Relaxed point defects in TeCa2As2Cd2 (R-3m)

Each is one defect in a periodic cell, named by the atoms that it adds and removes. Nearby atoms may have rearranged, and its site needn't be the most stable one. Unless it was free, the lattice is the bulk crystal's, which may come from another functional.

One interstitial H atom (As14Ca14Cd14HTe7, charge +1), loosely relaxed in r2SCAN:
50
Lattice="8.8607 7.6736 0 -2.2152 11.5104 0 0 5.1157 10.9055" pbc="T T T"
Te 4.462 7.671 0.019
Te 6.643 11.519 0.011
Te 4.426 15.334 0.016
Te 2.214 3.86 0.07
Ca -0.056 2.535 1.84
Ca 2.217 6.495 1.845
Ca 2.266 14.036 1.848
Ca -0.003 10.248 1.871
Ca 4.434 10.253 1.858
Ca 6.652 14.093 1.864
Ca 4.454 17.913 1.867
As -0.015 5.164 3.606
As 2.226 8.999 3.565
As 6.644 8.963 3.564
As 0.011 12.786 3.612
As 4.46 12.807 3.565
As 2.262 16.666 3.593
As 6.662 16.651 3.576
Cd 2.221 3.87 4.021
Cd 0.014 7.738 4.517
Cd 4.412 7.721 4.507
Cd 2.255 11.535 4.514
Cd 6.633 11.495 4.508
Cd 4.459 15.341 4.51
Cd 6.611 19.195 4.515
Cd -0.053 5.136 6.416
Cd 2.22 8.935 6.424
Cd 6.644 8.929 6.424
Cd 0.002 12.692 6.421
Cd 4.436 12.768 6.424
Cd 2.258 16.631 6.402
Cd 6.645 16.606 6.433
As -0.018 15.314 7.202
As -0.005 7.664 7.369
As 4.419 7.654 7.362
As 2.216 11.479 7.368
As 6.629 11.482 7.36
As 4.425 15.318 7.359
As 6.626 19.153 7.367
H 0.016 15.334 8.77
Ca 2.216 6.48 9.082
Ca -0.001 10.218 9.072
Ca 4.428 10.211 9.071
Ca 2.291 14.005 9.067
Ca 6.653 14.06 9.057
Ca 4.426 17.88 9.056
Ca 6.576 21.688 9.057
Te -0.005 12.814 10.891
Te -2.197 16.614 10.887
Te 2.198 16.609 10.887

One interstitial H atom (As32Ca32Cd32HTe16, charge -1), relaxed in r2SCAN:
113
Lattice="8.8607 -5.1157 -10.9055 0 10.2315 -10.9055 8.8607 5.1157 10.9055" pbc="T T T"
As 8.873 2.584 -18.256
As 6.668 6.402 -18.258
As 11.075 6.403 -18.005
Cd 8.834 5.102 -17.276
Cd 8.866 2.573 -15.406
Cd 6.656 6.397 -15.407
Cd 11.074 6.4 -15.273
As 8.838 5.102 -14.416
Ca 8.821 0.048 -12.801
Ca 6.636 3.844 -12.752
Ca 4.446 7.632 -12.796
Ca 11.075 3.829 -12.75
Ca 8.845 7.689 -12.748
Ca 13.303 7.687 -12.75
Te 11.08 -1.044 -10.99
Te 4.637 10.125 -10.986
Te 17.52 10.123 -10.99
Te 6.687 -1.298 -10.877
Te 4.424 2.561 -10.885
Te 8.841 2.575 -10.88
Te 13.309 2.576 -10.882
Te 2.217 6.449 -10.877
Te 6.648 6.376 -10.88
Te 11.075 6.398 -10.884
Te 15.502 6.377 -10.881
Te 8.882 10.241 -10.882
Te 13.269 10.241 -10.882
Ca 9.13 -2.712 -9.167
Ca 2.22 9.264 -9.167
Ca 6.641 1.261 -9.019
Ca 11.075 1.328 -9.001
Ca 4.416 5.121 -9.019
Ca 8.859 5.115 -9.014
Ca 13.293 5.117 -9.01
Ca 6.69 8.926 -9.002
Ca 15.469 8.93 -9.003
Ca 11.078 8.95 -9.008
As 6.624 11.516 -7.35
As 4.429 0.009 -7.308
As 8.871 -0.01 -7.349
As 13.279 -0.009 -7.349
As 2.214 3.844 -7.309
As 6.64 3.842 -7.313
As 15.512 3.843 -7.315
As 11.076 3.858 -7.305
As 4.422 7.699 -7.348
As 8.872 7.677 -7.304
As 13.284 7.679 -7.305
As 11.076 11.527 -7.314
Cd 6.662 -1.288 -6.433
Cd 11.075 -1.243 -6.366
Cd 8.857 2.543 -6.416
Cd 13.296 2.543 -6.418
Cd 4.426 2.558 -6.377
Cd 2.216 6.416 -6.432
Cd 6.63 6.405 -6.415
Cd 11.078 6.399 -6.378
Cd 15.527 6.405 -6.418
Cd 4.457 10.217 -6.37
Cd 8.848 10.247 -6.415
Cd 13.306 10.248 -6.417
Cd 8.865 0 -4.496
Cd 13.285 -0.001 -4.498
Cd 6.631 3.838 -4.472
Cd 15.521 3.837 -4.474
Cd 11.077 3.854 -4.47
Cd 4.428 7.687 -4.498
Cd 8.873 7.676 -4.469
Cd 13.284 7.677 -4.471
Cd 6.635 11.512 -4.499
Cd 11.076 11.532 -4.472
Cd 4.423 0.01 -4.447
Cd 2.215 3.832 -4.445
As 6.654 -1.284 -3.584
As 8.87 2.565 -3.572
As 13.284 2.563 -3.573
As 2.216 6.403 -3.584
As 6.658 6.404 -3.573
As 15.499 6.402 -3.574
As 8.861 10.223 -3.571
As 13.293 10.224 -3.573
As 11.075 -1.251 -3.509
As 4.422 2.553 -3.526
As 11.079 6.397 -3.53
As 4.451 10.217 -3.511
Ca 6.701 1.31 -1.891
Ca 15.453 1.306 -1.893
Ca 4.476 5.166 -1.895
Ca 8.847 12.745 -1.894
Ca 11.075 1.297 -1.846
Ca 8.848 5.119 -1.84
Ca 13.313 5.117 -1.839
Ca 6.65 8.963 -1.845
Ca 11.082 8.989 -1.838
Ca 2.22 1.288 -1.51
Te 6.607 3.817 0.029
Te 11.079 3.85 0.019
Te 8.868 7.677 0.018
H 2.221 1.282 0.991
Ca 4.167 2.405 1.748
Ca 8.851 2.569 1.884
Ca 13.3 2.566 1.88
Ca 6.65 6.378 1.884
Ca 11.073 6.393 1.896
Ca 8.876 10.237 1.88
As 8.861 5.124 3.598
Cd 6.627 3.828 4.474
Cd 11.076 3.846 4.529
Cd 8.865 7.675 4.53
Cd 8.867 5.126 6.458
As 6.637 3.831 7.321
As 11.076 3.849 7.381
As 8.87 7.668 7.38

One interstitial H atom (As32Ca32Cd32HTe16, atomic moments summing to 0.5 μB), relaxed in r2SCAN:
113
Lattice="8.8607 -5.1157 -10.9055 0 10.2315 -10.9055 8.8607 5.1157 10.9055" pbc="T T T"
As 11.077 6.373 -18.27
As 8.863 2.56 -18.235
As 6.648 6.402 -18.237
Cd 8.854 5.113 -17.328
Cd 8.863 2.558 -15.394
Cd 6.652 6.395 -15.395
Cd 11.076 6.354 -15.436
As 8.865 5.115 -14.479
Ca 8.863 -0.003 -12.782
Ca 6.642 3.841 -12.786
Ca 11.076 3.835 -12.784
Ca 4.431 7.669 -12.782
Ca 8.924 7.708 -12.746
Ca 13.226 7.71 -12.746
H 11.071 8.948 -12.731
Te 8.856 2.558 -10.917
Te 6.66 6.401 -10.919
Te 11.076 6.352 -10.873
Te 15.493 6.403 -10.92
Ca 8.844 -2.568 -9.057
Ca 11.076 1.295 -9.055
Ca 6.632 1.284 -9.048
Ca 4.436 5.115 -9.045
Ca 8.852 5.109 -9.03
Ca 13.305 5.109 -9.029
Ca 2.213 8.93 -9.05
Ca 6.636 8.944 -9.026
Ca 11.075 8.948 -9.048
Ca 15.519 8.943 -9.027
As 8.84 0.019 -7.361
As 13.316 0.022 -7.363
As 4.43 0.009 -7.33
As 2.217 3.844 -7.339
As 6.643 3.843 -7.331
As 11.077 3.844 -7.333
As 15.512 3.845 -7.331
As 4.429 7.675 -7.33
As 8.861 7.679 -7.334
As 13.292 7.681 -7.334
As 6.645 11.519 -7.331
As 11.077 11.518 -7.336
Cd 11.08 -1.279 -6.577
Cd 6.641 -1.281 -6.42
Cd 4.429 2.56 -6.418
Cd 8.865 2.567 -6.42
Cd 13.291 2.568 -6.422
Cd 2.217 6.392 -6.417
Cd 6.648 6.396 -6.416
Cd 11.077 6.398 -6.422
Cd 15.507 6.397 -6.416
Cd 4.44 10.229 -6.421
Cd 8.863 10.233 -6.425
Cd 13.292 10.234 -6.423
Cd 4.436 -0.006 -4.488
Cd 8.832 0.016 -4.526
Cd 13.321 0.017 -4.53
Cd 2.216 3.832 -4.495
Cd 6.65 3.83 -4.488
Cd 11.077 3.828 -4.489
Cd 15.505 3.83 -4.488
Cd 4.43 7.675 -4.487
Cd 8.86 7.669 -4.496
Cd 13.294 7.67 -4.495
Cd 6.641 11.511 -4.488
Cd 11.077 11.509 -4.498
As 11.076 -1.287 -3.707
As 6.656 -1.289 -3.572
As 4.431 2.55 -3.579
As 8.868 2.545 -3.572
As 13.287 2.545 -3.573
As 2.216 6.385 -3.579
As 6.645 6.385 -3.579
As 11.077 6.386 -3.582
As 15.509 6.385 -3.579
As 4.428 10.232 -3.573
As 8.861 10.224 -3.584
As 13.293 10.224 -3.584
Ca 2.215 1.282 -1.879
Ca 6.645 1.281 -1.878
Ca 15.51 1.282 -1.878
Ca 4.43 5.115 -1.877
Ca 8.865 5.118 -1.875
Ca 13.289 5.117 -1.878
Ca 6.648 8.958 -1.879
Ca 11.078 8.955 -1.881
Ca 8.86 12.786 -1.878
Ca 11.078 1.213 -1.842
Te 4.429 -0.004 -0.01
Te 8.828 0.02 0.032
Te 13.325 0.019 0.031
Te 2.216 3.836 -0.005
Te 6.648 3.839 -0.01
Te 11.078 3.821 -0.012
Te 15.505 3.84 -0.01
Te 4.433 7.675 -0.01
Te 8.869 7.678 -0.009
Te 13.287 7.677 -0.008
Te 11.077 11.502 -0.01
Ca 4.445 2.549 1.849
Ca 8.861 2.57 1.879
Ca 13.293 2.569 1.876
Ca 6.661 6.404 1.856
Ca 11.079 6.389 1.862
Ca 8.86 10.234 1.859
As 8.864 5.127 3.576
Cd 6.653 3.836 4.485
Cd 11.078 3.839 4.489
Cd 8.866 7.678 4.489
Cd 8.857 5.111 6.419
As 6.636 3.828 7.334
As 11.077 3.829 7.326
As 8.863 7.666 7.326
Te 8.861 5.113 10.897
